Relaxed crystal structures

Ba4O3 (R-3m), relaxed in r2SCAN:
{"group": "R-3m", "cell": {"a": 3.947, "c": 40.824}, "sites": [["Ba", "6c", 0, 0, 0.1137], ["Ba", "6c", 0, 0, 0.3711], ["O", "3a", 0, 0, 0], ["O", "6c", 0, 0, 0.252]]}

Ba4O3 (Pm-3m), relaxed in r2SCAN:
{"group": "Pm-3m", "cell": {"a": 5.568}, "sites": [["Ba", "1a", 0, 0, 0], ["Ba", "3c", 0, 0.5, 0.5], ["O", "3d", 0.5, 0, 0]]}

La2O (P4/mmm), relaxed in r2SCAN:
{"group": "P4/mmm", "cell": {"a": 3.674, "c": 5.127}, "sites": [["La", "1a", 0, 0, 0], ["La", "1d", 0.5, 0.5, 0.5], ["O", "1b", 0, 0, 0.5]]}

La2O (R-3m), relaxed in r2SCAN:
{"group": "R-3m", "cell": {"a": 3.77, "c": 18.926}, "sites": [["La", "6c", 0, 0, 0.2606], ["O", "3a", 0, 0, 0]]}

La2O (P-3m1), relaxed in r2SCAN:
{"group": "P-3m1", "cell": {"a": 3.802, "c": 6.096}, "sites": [["La", "2d", "1/3", "2/3", 0.2262], ["O", "1a", 0, 0, 0]]}

Ti4O5 (I4/m), relaxed in r2SCAN:
{"group": "I4/m", "cell": {"a": 6.597, "c": 4.142}, "sites": [["Ti", "8h", 0.1082, 0.2836, 0], ["O", "2a", 0, 0, 0], ["O", "8h", 0.1897, 0.5916, 0]]}

Ti4O5 (I4/m), relaxed in PBEsol:
{"group": "I4/m", "cell": {"a": 6.546, "c": 4.122}, "sites": [["Ti", "8h", 0.1073, 0.2845, 0], ["O", "2a", 0, 0, 0], ["O", "8h", 0.1921, 0.5919, 0]]}
